Relaxed structures: P4/n SrBr2(110) on I-42d CuInSe2(101)

1 cell of SrBr2(110) on 3 of CuInSe2(101), with [001] along [11-1]; the film is strained by +0.2% and −3.4% in the plane and +1.7% along its normal. The learned potential PET-MAD placed the film on the substrate, for up to three pairs of terminations. DFT then relaxed up to 6 Å on each side of the interface, with the rest of the substrate held and the rest of the film rigid, and the same atoms of each slab alone.

The interface (60 Br, 30 Cu, 30 In, 60 Se and 30 Sr atoms), relaxed in r2SCAN+rVV10:
210
Lattice="-2.893 6.4874 0 -14.4651 -6.4874 0 0 0 64.8" pbc="T T F"
Se -12.857 -4.429 6.862
Se -9.964 2.059 6.862
Se -4.178 2.059 6.862
Cu -14.464 -5.808 7.636
Cu -11.571 0.68 7.636
Cu -5.785 0.68 7.636
Cu -14.17 -3.112 8.231
Cu -8.384 -3.112 8.231
Cu -5.491 3.376 8.231
Se -13.161 -0.758 8.41
Se -7.375 -0.758 8.41
Se -4.482 5.729 8.41
In -11.69 -5.101 9.054
In -8.797 1.387 9.054
In -3.011 1.387 9.054
Se -15.82 -3.203 9.868
Se -10.034 -3.203 9.868
Se -7.141 3.284 9.868
In -11.594 -1.179 10.458
In -5.808 -1.179 10.458
In -2.915 5.309 10.458
Se -13.01 -5.686 11.26
Se -10.117 0.802 11.26
Se -4.331 0.802 11.26
Cu -14.465 -3.834 11.752
Cu -8.679 -3.834 11.752
Cu -5.786 2.654 11.752
Se -13.193 -1.889 12.399
Se -7.407 -1.889 12.399
Se -4.514 4.598 12.399
Cu -14.465 0.055 13.047
Cu -8.679 0.055 13.047
Cu -2.893 0.055 13.047
Se -13.019 1.922 13.538
Se -7.233 1.922 13.538
Se -1.447 1.921 13.538
In -11.572 -2.544 14.341
In -5.786 -2.544 14.341
In -2.893 3.944 14.341
Se -15.737 -0.599 14.989
Se -9.951 -0.599 14.989
Se -4.165 -0.599 14.989
In -14.465 -5.142 15.636
In -11.572 1.345 15.636
In -5.786 1.345 15.636
Se -13.019 -3.12 16.44
Se -7.233 -3.12 16.44
Se -4.34 3.368 16.44
Cu -14.465 -1.253 16.931
Cu -8.679 -1.253 16.931
Cu -2.893 -1.253 16.931
Se -13.193 0.691 17.578
Se -7.407 0.691 17.578
Se -1.621 0.691 17.578
Cu -11.572 -3.852 18.226
Cu -8.679 2.635 18.226
Cu -2.893 2.635 18.226
Se -15.912 -1.986 18.716
Se -10.126 -1.986 18.716
Se -7.233 4.502 18.716
In -14.465 -6.451 19.52
In -11.572 0.037 19.52
In -5.786 0.037 19.52
Se -12.844 -4.506 20.168
Se -9.951 1.981 20.168
Se -4.165 1.981 20.168
In -14.465 -2.562 20.815
In -8.679 -2.562 20.815
In -5.786 3.926 20.815
Se -13.019 -0.54 21.619
Se -7.233 -0.54 21.619
Se -1.447 -0.54 21.619
Cu -11.572 -5.16 22.11
Cu -8.679 1.327 22.11
Cu -2.893 1.327 22.11
Se -10.3 -3.216 22.757
Se -7.407 3.271 22.757
Se -1.621 3.271 22.757
Cu -11.572 -1.272 23.404
Cu -5.786 -1.272 23.404
Cu -2.893 5.216 23.404
Se -15.912 0.595 23.895
Se -10.126 0.595 23.895
Se -4.34 0.595 23.895
In -14.465 -3.87 24.699
In -8.679 -3.87 24.699
In -5.786 2.617 24.699
Se -12.844 -1.926 25.346
Se -7.058 -1.926 25.346
Se -4.165 4.561 25.346
In -14.465 0.018 25.994
In -8.679 0.018 25.994
In -2.893 0.018 25.994
Se -10.106 -4.477 26.84
Se -7.262 2.04 26.776
Se -1.406 2.015 26.817
Cu -2.853 3.888 27.246
Cu -11.557 -2.592 27.292
Cu -5.814 -2.593 27.288
Se -16.065 -0.661 27.923
Se -4.535 -0.635 27.873
Se -10.287 -0.646 27.998
Cu -14.46 -5.228 28.637
Cu -5.91 1.213 28.583
Cu -11.671 1.21 28.746
Se -4.484 3.164 28.868
Se -10.195 3.138 29.018
Se -12.995 -3.338 29.113
In -2.818 -1.19 29.763
In -14.496 -1.318 29.902
In -8.576 -1.226 29.899
Se -6.917 0.608 30.641
Se -1.217 0.656 30.614
Se -12.88 0.511 30.749
In -2.797 2.65 30.705
In -8.424 2.648 30.841
In -11.449 -3.863 31.134
Se -16.282 -1.714 31.709
Se -4.417 -1.707 31.69
Se -9.778 -2.127 32.069
Br -10.169 1.613 32.671
Br -4.056 2.135 33.019
Br -13.191 -3.55 33.275
Sr -11.733 -0.758 33.922
Br -6.654 -0.193 34.443
Sr -3.664 -0.658 34.512
Br -14.58 -0.197 34.593
Sr -1.795 3.693 34.606
Br -7.601 3.097 34.775
Sr -7.7 -2.901 34.897
Br -3.621 6.008 35.76
Br -10.62 -2.917 36.024
Br -10.122 0.798 36.193
Br -3.81 1.788 36.418
Sr -12.526 -5.169 37.095
Sr -6.888 1.378 37.105
Br -15.048 -3.489 37.501
Br -7.386 -1.677 37.767
Br -6.541 4.441 37.837
Br -13.129 -0.386 37.95
Sr -10.241 -0.994 38.698
Sr -2.19 0.421 38.698
Br -11.687 -3.563 39.692
Br -16.667 -0.11 39.663
Br -5.064 1.064 39.691
Br -8.731 1.525 39.661
Sr -14.269 -1.946 40.289
Sr -5.574 -1.948 40.285
Br -8.665 -2.191 41.16
Br -11.776 0.126 41.229
Br -2.028 2.408 41.159
Br -5.269 5.026 41.234
Sr -10.473 -4.13 42.745
Sr -4.684 2.332 42.74
Br -13.458 -3.506 42.873
Br -14.891 -0.29 42.873
Br -6.209 -0.308 42.866
Br -7.665 2.966 42.865
Sr -9.195 0.319 42.991
Sr -0.516 0.339 42.994
Br -10.784 2.553 44.505
Br -2.824 4.135 44.503
Br -11.001 -1.623 44.578
Br -3.173 0.264 44.578
Sr -5.397 -1.867 45.449
Sr -14.092 -1.863 45.451
Br -14.602 -4.875 46.047
Br -7.981 -0.249 46.045
Br -13.825 1.149 46.076
Br -5.892 2.781 46.075
Sr -9.422 -2.823 47.039
Sr -3.009 2.25 47.039
Br -12.297 -2.18 48.032
Br -15.963 -1.719 48.002
Br -4.455 -0.32 48.033
Br -9.434 3.134 48.005
Sr -12.807 -5.192 48.627
Sr -7.037 1.298 48.63
Br -9.261 -0.835 49.5
Br -1.432 1.053 49.501
Br -12.502 1.782 49.575
Br -4.544 3.369 49.57
Sr -11.917 -0.911 51.082
Sr -3.24 -0.887 51.086
Br -13.442 -3.552 51.207
Br -14.897 -0.278 51.206
Br -6.225 -0.262 51.214
Br -7.659 2.954 51.214
Sr -7.748 -2.904 51.336
Sr -1.962 3.563 51.333
Br -10.108 0.852 52.844
Br -10.448 -2.997 52.948
Br -3.823 1.603 52.947
Br -3.62 5.778 52.854
Sr -12.657 -5.12 53.838
Sr -6.88 1.372 53.839
Br -15.277 -3.477 54.222
Br -7.391 -1.682 54.225
Br -13.113 -0.252 54.787
Br -6.433 4.262 54.8
Sr -10.2 -1.161 55.473
Sr -2.299 0.568 55.477
Br -16.788 -0.165 56.267
Br -8.849 1.472 56.261
Br -11.957 -3.458 56.483
Br -5.182 0.784 56.486
Sr -14.621 -2.127 56.773
Sr -5.95 -2.094 56.78
Br -8.627 -2.012 57.934
Br -1.893 2.326 57.93

The strained slab of P4/n SrBr2(110) alone (60 Br and 30 Sr atoms), relaxed in r2SCAN+rVV10:
90
Lattice="-2.893 6.4874 0 -14.4651 -6.4874 0 0 0 38.4" pbc="T T F"
Br -11.689 1.62 6.715
Br -4.1 4.134 6.695
Br -13.588 -3.428 8.074
Br -6.243 -0.456 8.075
Br -14.977 -0.047 8.12
Br -7.535 2.74 8.121
Sr -3.305 -1.161 8.464
Sr -12.157 -0.767 8.462
Sr -7.524 -3.075 8.683
Sr -1.932 3.843 8.676
Br -10.419 -2.965 9.933
Br -3.782 1.606 9.919
Br -9.84 0.702 9.967
Br -3.556 6.082 9.97
Sr -12.683 -4.988 10.717
Sr -6.797 1.266 10.718
Br -15.25 -3.423 11.527
Br -7.332 -1.695 11.531
Br -13.139 -0.365 11.487
Br -6.542 4.323 11.489
Sr -10.245 -0.995 12.469
Sr -2.193 0.419 12.469
Br -16.67 -0.112 13.434
Br -8.734 1.523 13.432
Br -11.691 -3.565 13.463
Br -5.068 1.062 13.461
Sr -14.273 -1.948 14.059
Sr -5.578 -1.95 14.056
Br -8.669 -2.193 14.931
Br -2.032 2.407 14.93
Br -11.78 0.124 15
Br -5.273 5.024 15.005
Sr -10.477 -4.132 16.516
Sr -4.688 2.331 16.511
Br -13.461 -3.508 16.644
Br -14.895 -0.292 16.644
Br -6.213 -0.31 16.637
Br -7.668 2.964 16.636
Sr -9.198 0.317 16.762
Sr -0.519 0.338 16.765
Br -11.005 -1.624 18.348
Br -3.176 0.262 18.349
Br -10.787 2.551 18.276
Br -2.828 4.133 18.274
Sr -14.096 -1.865 19.222
Sr -5.4 -1.869 19.22
Br -14.606 -4.877 19.817
Br -7.985 -0.251 19.816
Br -13.828 1.147 19.847
Br -5.896 2.779 19.846
Sr -9.426 -2.825 20.81
Sr -3.012 2.248 20.81
Br -12.3 -2.181 21.802
Br -15.967 -1.721 21.773
Br -4.458 -0.321 21.804
Br -9.437 3.132 21.776
Sr -12.81 -5.194 22.397
Sr -7.04 1.296 22.401
Br -9.264 -0.837 23.271
Br -1.436 1.051 23.272
Br -12.505 1.781 23.346
Br -4.547 3.368 23.341
Sr -11.92 -0.913 24.852
Sr -3.244 -0.888 24.857
Br -13.445 -3.553 24.978
Br -14.901 -0.279 24.977
Br -6.229 -0.264 24.985
Br -7.662 2.952 24.985
Sr -7.752 -2.906 25.106
Sr -1.966 3.561 25.103
Br -10.111 0.85 26.615
Br -3.623 5.776 26.625
Br -10.452 -2.999 26.719
Br -3.827 1.602 26.718
Sr -12.661 -5.122 27.609
Sr -6.884 1.371 27.61
Br -15.28 -3.479 27.993
Br -7.394 -1.684 27.996
Br -13.117 -0.253 28.558
Br -6.436 4.26 28.571
Sr -10.204 -1.162 29.244
Sr -2.303 0.566 29.247
Br -16.791 -0.167 30.038
Br -8.853 1.47 30.032
Br -11.96 -3.46 30.254
Br -5.185 0.782 30.257
Sr -14.625 -2.129 30.544
Sr -5.953 -2.095 30.551
Br -8.63 -2.014 31.705
Br -1.896 2.324 31.701

The interface (60 Br, 30 Cu, 30 In, 60 Se and 30 Sr atoms), relaxed in r2SCAN+rVV10:
210
Lattice="-2.893 6.4874 0 -14.4651 -6.4874 0 0 0 64.8" pbc="T T F"
Se -12.857 -4.429 6.725
Se -9.964 2.059 6.725
Se -4.178 2.059 6.725
Cu -14.464 -5.808 7.498
Cu -11.571 0.68 7.498
Cu -5.785 0.68 7.498
Cu -14.17 -3.112 8.093
Cu -8.384 -3.112 8.093
Cu -5.491 3.376 8.093
Se -13.161 -0.758 8.272
Se -7.375 -0.758 8.272
Se -4.482 5.729 8.272
In -11.69 -5.101 8.916
In -8.797 1.387 8.916
In -3.011 1.387 8.916
Se -15.82 -3.203 9.731
Se -10.034 -3.203 9.731
Se -7.141 3.284 9.731
In -11.594 -1.179 10.32
In -5.808 -1.179 10.32
In -2.915 5.309 10.32
Se -13.01 -5.686 11.123
Se -10.117 0.802 11.123
Se -4.331 0.802 11.123
Cu -14.465 -3.834 11.615
Cu -8.679 -3.834 11.615
Cu -5.786 2.654 11.615
Se -13.193 -1.889 12.262
Se -7.407 -1.889 12.262
Se -4.514 4.598 12.262
Cu -14.465 0.055 12.909
Cu -8.679 0.055 12.909
Cu -2.893 0.055 12.909
Se -13.019 1.922 13.4
Se -7.233 1.922 13.4
Se -1.447 1.921 13.4
In -11.572 -2.544 14.204
In -5.786 -2.544 14.204
In -2.893 3.944 14.204
Se -15.737 -0.599 14.851
Se -9.951 -0.599 14.851
Se -4.165 -0.599 14.851
In -14.465 -5.142 15.499
In -11.572 1.345 15.499
In -5.786 1.345 15.499
Se -13.019 -3.12 16.302
Se -7.233 -3.12 16.302
Se -4.34 3.368 16.302
Cu -14.465 -1.253 16.793
Cu -8.679 -1.253 16.793
Cu -2.893 -1.253 16.793
Se -13.193 0.691 17.441
Se -7.407 0.691 17.441
Se -1.621 0.691 17.441
Cu -11.572 -3.852 18.088
Cu -8.679 2.635 18.088
Cu -2.893 2.635 18.088
Se -15.912 -1.986 18.579
Se -10.126 -1.986 18.579
Se -7.233 4.502 18.579
In -14.465 -6.451 19.383
In -11.572 0.037 19.383
In -5.786 0.037 19.383
Se -12.844 -4.506 20.03
Se -9.951 1.981 20.03
Se -4.165 1.981 20.03
In -14.465 -2.562 20.678
In -8.679 -2.562 20.678
In -5.786 3.926 20.678
Se -13.019 -0.54 21.481
Se -7.233 -0.54 21.481
Se -1.447 -0.54 21.481
Cu -11.572 -5.16 21.972
Cu -8.679 1.327 21.972
Cu -2.893 1.327 21.972
Se -10.3 -3.216 22.62
Se -7.407 3.271 22.62
Se -1.621 3.271 22.62
Cu -11.572 -1.272 23.267
Cu -5.786 -1.272 23.267
Cu -2.893 5.216 23.267
Se -15.912 0.595 23.758
Se -10.126 0.595 23.758
Se -4.34 0.595 23.758
In -14.465 -3.87 24.562
In -8.679 -3.87 24.562
In -5.786 2.617 24.562
Se -12.844 -1.926 25.209
Se -7.058 -1.926 25.209
Se -4.165 4.561 25.209
In -14.465 0.018 25.856
In -8.679 0.018 25.856
In -2.893 0.018 25.856
Se -10.117 -4.456 26.66
Se -7.231 2.04 26.673
Se -1.472 2.039 26.662
Cu -5.773 -2.566 27.147
Cu -11.553 -2.565 27.172
Cu -2.965 3.87 27.193
Se -16.089 -0.678 27.758
Se -10.279 -0.615 27.811
Se -4.514 -0.616 27.808
Cu -14.627 -5.354 28.471
Cu -11.626 1.309 28.521
Cu -5.887 1.251 28.524
Se -13.122 -3.443 28.798
Se -7.302 -3.253 28.885
Se -4.451 3.184 28.975
In -14.33 -1.258 29.598
In -8.673 -1.181 29.83
In -2.907 -1.184 29.789
In -11.074 -3.81 30.279
Se -12.697 0.506 30.505
Se -1.247 0.654 30.539
Se -6.984 0.624 30.557
In -8.557 2.619 30.78
In -2.697 2.764 30.822
Se -15.868 -1.666 31.598
Se -10.284 -1.915 31.718
Se -4.437 -1.83 31.795
Br -10.266 1.836 32.755
Br -3.36 2.468 33.461
Sr -14.873 -3.058 34.121
Sr -5.996 -2.538 34.312
Br -14.01 -0.088 34.508
Br -0.308 0.41 34.616
Br -8.411 -0.946 34.807
Br -6.547 2.171 34.768
Sr -11.229 -0.334 35.548
Sr -4.731 4.457 35.598
Br -12.472 -3.137 36.122
Br -4.647 -1.004 36.55
Br -9.877 2.235 36.69
Br -1.858 3.9 36.709
Sr -15.819 0.478 37.117
Sr -7.257 0.569 37.231
Br -12.788 0.739 38.051
Br -4.944 2.661 38.116
Br -9.73 -1.543 38.165
Br -1.61 0.001 38.157
Sr -10.952 2.733 39.656
Sr -2.276 2.758 39.652
Br -13.761 -4.363 39.776
Br -15.216 -1.089 39.777
Br -6.534 -1.107 39.784
Br -7.967 2.109 39.784
Sr -12.23 -1.716 39.903
Sr -6.444 4.751 39.906
Br -10.642 -3.95 41.417
Br -4.136 0.955 41.414
Br -10.424 0.225 41.489
Br -3.788 4.826 41.489
Sr -16.028 0.47 42.361
Sr -7.333 0.466 42.362
Br -7.6 -2.546 42.987
Br -13.444 -1.148 42.956
Br -1.068 2.309 42.987
Br -6.823 3.478 42.958
Sr -12.003 1.426 43.951
Sr -3.952 2.84 43.95
Br -11.991 -4.531 44.916
Br -5.462 0.322 44.914
Br -9.129 0.782 44.943
Br -2.505 5.41 44.945
Sr -14.389 -2.695 45.541
Sr -8.619 3.795 45.538
Br -12.165 -0.562 46.411
Br -5.528 4.038 46.413
Br -8.923 -3.179 46.486
Br -2.416 1.721 46.482
Sr -9.508 -0.486 47.993
Sr -3.72 5.977 47.998
Br -13.766 -4.351 48.125
Br -15.2 -1.135 48.125
Br -6.528 -1.119 48.117
Br -7.983 2.154 48.118
Sr -13.677 1.507 48.247
Sr -4.998 1.527 48.244
Br -11.368 -2.289 49.755
Br -3.409 -0.706 49.758
Br -11.02 1.582 49.83
Br -3.191 3.469 49.83
Sr -14.565 -2.778 50.703
Sr -8.796 3.713 50.702
Br -8.3 -0.935 51.328
Br -14.056 0.234 51.299
Br -0.368 0.697 51.328
Br -6.212 2.096 51.298
Sr -11.184 -0.404 52.291
Sr -4.77 4.669 52.292
Br -9.774 2.236 53.232
Br -1.86 3.967 53.23
Br -12.64 -2.987 53.273
Br -4.771 -1.19 53.277
Sr -15.786 0.439 54.041
Sr -7.206 0.665 54.043
Br -9.656 -1.234 54.79
Br -1.476 -0.126 54.792
Br -12.773 0.78 54.84
Br -4.947 2.695 54.833
Sr -8.026 -3.471 56.081
Sr -2.053 2.586 56.079
Sr -12.296 -1.985 56.296
Sr -3.795 -1.595 56.3
Br -13.635 -4.572 56.633
Br -6.616 -0.866 56.643
Br -15.229 -1.285 56.685
Br -8.113 2.23 56.69
Br -10.207 -3.21 58.048
Br -3.314 0.787 58.044

The strained slab of P4/n SrBr2(110) alone (60 Br and 30 Sr atoms), relaxed in r2SCAN+rVV10:
90
Lattice="-2.893 6.4874 0 -14.4651 -6.4874 0 0 0 38.4" pbc="T T F"
Br -10.879 1.487 6.706
Br -3.158 3.651 6.703
Sr -14.947 -2.918 7.856
Sr -9.152 3.525 7.865
Br -14.169 -0.044 8.155
Br -6.478 2.199 8.156
Br -8.423 -1 8.369
Br -0.483 0.648 8.374
Sr -11.29 -0.265 9.166
Sr -4.73 4.501 9.169
Br -12.545 -3.049 9.845
Br -4.75 -1.083 9.849
Br -9.806 2.179 10.415
Br -1.919 3.981 10.411
Sr -15.874 0.547 10.8
Sr -7.188 0.538 10.8
Br -12.815 0.773 11.691
Br -4.981 2.663 11.691
Br -9.72 -1.533 11.792
Br -1.742 0.022 11.795
Sr -10.956 2.732 13.305
Sr -2.28 2.757 13.301
Br -13.764 -4.364 13.425
Br -15.22 -1.091 13.426
Br -6.538 -1.108 13.433
Br -7.971 2.107 13.433
Sr -12.234 -1.718 13.552
Sr -6.448 4.75 13.555
Br -10.645 -3.951 15.066
Br -10.428 0.224 15.138
Br -4.14 0.954 15.063
Br -3.791 4.825 15.138
Sr -16.032 0.469 16.01
Sr -7.337 0.465 16.011
Br -7.604 -2.548 16.636
Br -13.448 -1.149 16.605
Br -1.072 2.308 16.636
Br -6.827 3.477 16.607
Sr -12.007 1.424 17.6
Sr -3.955 2.839 17.599
Br -11.995 -4.532 18.565
Br -5.466 0.321 18.563
Br -9.132 0.781 18.592
Br -2.509 5.408 18.594
Sr -14.392 -2.696 19.19
Sr -8.622 3.793 19.187
Br -8.927 -3.181 20.135
Br -12.168 -0.563 20.06
Br -2.42 1.72 20.131
Br -5.531 4.036 20.062
Sr -9.512 -0.487 21.642
Sr -3.723 5.975 21.646
Br -13.77 -4.352 21.774
Br -15.204 -1.136 21.774
Br -6.532 -1.121 21.766
Br -7.987 2.153 21.767
Sr -13.681 1.506 21.896
Sr -5.002 1.526 21.893
Br -11.372 -2.29 23.404
Br -3.413 -0.708 23.407
Br -11.024 1.581 23.479
Br -3.195 3.468 23.479
Sr -14.569 -2.779 24.352
Sr -8.8 3.712 24.351
Br -14.059 0.233 24.948
Br -6.215 2.094 24.947
Br -8.304 -0.936 24.977
Br -0.372 0.696 24.977
Sr -11.188 -0.405 25.941
Sr -4.774 4.668 25.941
Br -12.643 -2.989 26.922
Br -4.775 -1.192 26.926
Br -9.778 2.234 26.881
Br -1.864 3.966 26.878
Sr -15.79 0.438 27.69
Sr -7.21 0.664 27.692
Br -9.659 -1.235 28.439
Br -1.479 -0.127 28.441
Br -12.776 0.779 28.489
Br -4.95 2.694 28.482
Sr -8.03 -3.472 29.73
Sr -2.057 2.585 29.728
Sr -12.3 -1.987 29.945
Sr -3.799 -1.596 29.949
Br -13.639 -4.574 30.282
Br -15.233 -1.286 30.335
Br -6.62 -0.868 30.292
Br -8.117 2.228 30.339
Br -10.21 -3.211 31.697
Br -3.318 0.786 31.693

The interface (60 Br, 30 Cu, 30 In, 60 Se and 30 Sr atoms), relaxed in r2SCAN+rVV10:
210
Lattice="-2.893 6.4874 0 -14.4651 -6.4874 0 0 0 64" pbc="T T F"
Se -13.08 -0.687 6.51
Se -7.294 -0.687 6.51
Se -4.401 5.8 6.51
Se -15.65 -3.128 7.678
Se -9.864 -3.128 7.678
Se -6.971 3.359 7.678
In -14.028 1.174 7.885
In -8.242 1.174 7.885
In -2.456 1.174 7.885
In -11.549 -1.331 8.452
In -5.763 -1.331 8.452
In -2.87 5.156 8.452
Se -13.145 -5.708 9.413
Se -10.252 0.78 9.413
Se -4.466 0.78 9.413
Cu -14.609 -3.773 9.735
Cu -8.823 -3.773 9.735
Cu -5.93 2.715 9.735
Se -13.173 -1.92 10.447
Se -7.387 -1.92 10.447
Se -4.494 4.567 10.447
Cu -14.447 0.029 11.076
Cu -8.661 0.029 11.076
Cu -2.875 0.029 11.076
Se -13.031 1.921 11.604
Se -7.245 1.921 11.604
Se -1.458 1.921 11.604
In -11.572 -2.544 12.399
In -5.786 -2.544 12.399
In -2.893 3.944 12.399
Se -15.737 -0.599 13.046
Se -9.951 -0.599 13.046
Se -4.165 -0.599 13.046
In -14.465 -5.142 13.693
In -11.572 1.345 13.693
In -5.786 1.345 13.693
Se -13.019 -3.12 14.497
Se -7.233 -3.12 14.497
Se -4.34 3.368 14.497
Cu -14.465 -1.253 14.988
Cu -8.679 -1.253 14.988
Cu -2.893 -1.253 14.988
Se -13.193 0.691 15.635
Se -7.407 0.691 15.635
Se -1.621 0.691 15.635
Cu -11.572 -3.852 16.283
Cu -8.679 2.635 16.283
Cu -2.893 2.635 16.283
Se -15.912 -1.986 16.774
Se -10.126 -1.986 16.774
Se -7.233 4.502 16.774
In -14.465 -6.451 17.577
In -11.572 0.037 17.577
In -5.786 0.037 17.577
Se -12.844 -4.506 18.225
Se -9.951 1.981 18.225
Se -4.165 1.981 18.225
In -14.465 -2.562 18.872
In -8.679 -2.562 18.872
In -5.786 3.926 18.872
Se -13.019 -0.54 19.676
Se -7.233 -0.54 19.676
Se -1.447 -0.54 19.676
Cu -11.572 -5.16 20.167
Cu -8.679 1.327 20.167
Cu -2.893 1.327 20.167
Se -10.3 -3.216 20.814
Se -7.407 3.271 20.814
Se -1.621 3.271 20.814
Cu -11.572 -1.272 21.462
Cu -5.786 -1.272 21.462
Cu -2.893 5.216 21.462
Se -15.912 0.595 21.952
Se -10.126 0.595 21.952
Se -4.34 0.595 21.952
In -14.465 -3.87 22.756
In -8.679 -3.87 22.756
In -5.786 2.617 22.756
Se -12.844 -1.926 23.404
Se -7.058 -1.926 23.404
Se -4.165 4.561 23.404
In -14.465 0.018 24.051
In -8.679 0.018 24.051
In -2.893 0.018 24.051
Se -10.126 -4.447 24.855
Se -7.233 2.041 24.855
Se -1.447 2.041 24.855
Cu -11.572 -2.58 25.346
Cu -5.786 -2.58 25.346
Cu -2.893 3.907 25.346
Se -16.086 -0.636 25.993
Se -10.3 -0.636 25.993
Se -4.514 -0.636 25.993
Cu -14.397 -5.13 26.581
Cu -5.882 1.223 26.687
Cu -11.568 1.321 26.654
Se -4.416 3.12 27.012
Se -12.978 -3.302 27.17
Se -10.117 3.185 27.165
In -14.398 -1.245 27.894
In -5.789 5.131 27.899
In -8.741 -1.322 27.984
Se -1.289 0.617 28.429
Se -12.93 0.808 28.602
Se -7.079 0.593 28.678
In -2.858 2.608 29.005
In -8.659 2.593 29.261
In -11.83 -3.892 29.478
Se -15.966 -1.849 29.876
Se -4.339 -1.817 30.02
Cu -14.174 -6.232 30.075
Se -10.337 -1.741 30.061
Cu -11.266 0.565 30.225
Cu -5.606 0.198 30.494
Cu -8.69 -3.008 30.961
Cu -14.345 -2.921 31.12
Se -4.149 1.968 31.066
Cu -5.752 3.574 31.402
Se -13.117 -4.804 31.523
Se -9.94 2.031 31.483
Br -13.506 -1.093 32.608
Br -5.97 -0.296 32.96
Sr -3.048 0.557 33.502
Sr -11.591 0.79 33.782
Br -2.22 3.484 33.944
Br -5.924 3.967 33.889
Br -9.143 -0.823 34.127
Br -10.947 -3.86 34.232
Sr -13.831 -3.254 34.882
Sr -7.359 1.466 35.03
Br -0.634 0.394 35.457
Br -10.163 2.45 35.941
Br -4.445 1.01 36.142
Br -12.427 -0.773 36.218
Sr -3.927 4.045 36.547
Sr -9.812 -2.4 36.661
Br -15.377 -2.21 37.456
Br -7.52 -0.301 37.538
Br -7.092 3.572 37.516
Br -12.324 -4.527 37.562
Sr -13.526 -0.202 39.083
Sr -4.85 -0.177 39.078
Br -9.108 -4.042 39.211
Br -10.541 -0.827 39.211
Br -1.869 -0.811 39.203
Br -3.325 2.463 39.204
Sr -14.804 -4.652 39.329
Sr -9.018 1.816 39.332
Br -6.71 -1.98 40.841
Br -16.108 -0.398 40.843
Br -12.998 -2.71 40.915
Br -6.361 1.891 40.916
Sr -9.907 -2.47 41.789
Sr -4.137 4.022 41.787
Br -3.642 -0.626 42.413
Br -9.397 0.543 42.384
Br -13.067 1.006 42.413
Br -1.553 2.404 42.383
Sr -14.577 -1.51 43.377
Sr -6.525 -0.095 43.377
Br -8.036 -2.613 44.34
Br -2.993 5.509 44.342
Br -11.702 -2.153 44.369
Br -5.079 2.474 44.371
Sr -11.192 0.859 44.964
Sr -2.497 0.857 44.968
Br -14.738 -3.497 45.838
Br -8.101 1.102 45.839
Br -4.99 -1.214 45.908
Br -14.39 0.373 45.913
Sr -12.082 -3.421 47.419
Sr -6.293 3.041 47.424
Br -9.102 -4.055 47.544
Br -10.557 -0.781 47.545
Br -1.875 -0.799 47.552
Br -3.309 2.417 47.552
Sr -16.251 -1.428 47.673
Sr -7.572 -1.408 47.67
Br -13.942 -5.224 49.182
Br -8.876 2.846 49.184
Br -13.594 -1.353 49.257
Br -5.765 0.534 49.256
Sr -11.37 0.778 50.128
Sr -2.674 0.774 50.13
Br -8.785 -0.84 50.724
Br -2.164 3.787 50.725
Br -10.874 -3.87 50.754
Br -5.835 4.25 50.755
Sr -13.758 -3.339 51.718
Sr -7.344 1.734 51.718
Br -12.348 -0.7 52.659
Br -0.748 0.565 52.699
Br -4.434 1.032 52.656
Br -10.238 2.362 52.703
Sr -9.78 -2.27 53.47
Sr -3.894 3.991 53.468
Br -12.229 -4.169 54.217
Br -6.942 3.426 54.218
Br -15.346 -2.155 54.266
Br -7.52 -0.24 54.259
Sr -4.627 -0.349 55.505
Sr -13.493 0.081 55.508
Sr -14.87 -4.921 55.722
Sr -9.262 1.957 55.726
Br -9.19 -3.802 56.07
Br -10.687 -0.705 56.116
Br -3.338 2.267 56.112
Br -4.637 5.467 56.06
Br -5.888 -2.148 57.47
Br -15.673 0.342 57.474
